Relaxed surfaces of NaNbO2F2 (P21)

Miller indices refer to the conventional cell with roughly a = 5.9 Å, b = 5.0 Å, c = 5.6 Å, beta = 107.7°. A slab's termination, or an adsorbate's site, needn't be the most stable one. Unless it was free, the lattice is the bulk crystal's, which may come from another functional.

A (100) slab (8 F, 4 Na, 4 Nb and 8 O atoms), relaxed in r2SCAN:
24
Lattice="5.0553 0 0 0 5.5758 0 0 0 26.0464" pbc="T T F"
Na 0.232 4.772 8.149
F 4.46 2.662 8.398
F 3.184 5.298 8.427
O 1.022 0.795 9.677
O 1.435 3.663 9.803
Nb 5.035 2.187 10.203
Nb 2.593 5.009 10.293
O 3.536 1.247 10.757
O 4.025 4.013 10.812
F 0.709 2.337 12.039
F 1.826 5.208 12.101
Na 2.565 1.558 13.014
Na 0.037 4.251 13.032
F 4.354 0.6 13.946
F 3.237 3.471 14.007
O 1.498 1.795 15.234
O 1.008 4.561 15.289
Nb 0.065 0.799 15.754
Nb 2.508 3.621 15.843
O 3.963 2.145 16.244
O 3.549 5.014 16.369
F 0.656 0.51 17.619
F 1.932 3.147 17.649
Na 2.76 1.036 17.897

A (100) slab (8 F, 4 Na, 4 Nb and 8 O atoms), relaxed in r2SCAN with the first 10 atoms held:
24
Lattice="5.0553 0 0 0 5.5758 0 0 0 24.8436" pbc="T T F"
O 1.115 0.876 10.662
O 1.397 3.677 10.653
Nb 0.175 2.385 11.138
Nb 2.703 5.204 11.327
O 3.642 1.138 11.803
O 3.924 3.912 11.812
F 0.748 2.381 13.031
F 1.758 5.195 13.058
Na 2.547 1.556 14.035
Na 0.019 4.253 14.052
F 0.34 4.201 7.634
F 2.04 1.439 7.684
Na 5.013 0.739 8.026
Na 2.419 3.551 8.106
F 4.216 2.428 9.515
F 3.321 5.226 9.519
F 4.394 0.574 15.34
F 3.198 3.379 15.346
O 1.279 2.01 17.092
O 1.252 4.797 17.111
Nb 4.956 0.636 17.17
Nb 2.64 3.426 17.181
O 3.804 2.029 17.885
O 3.783 4.819 17.887
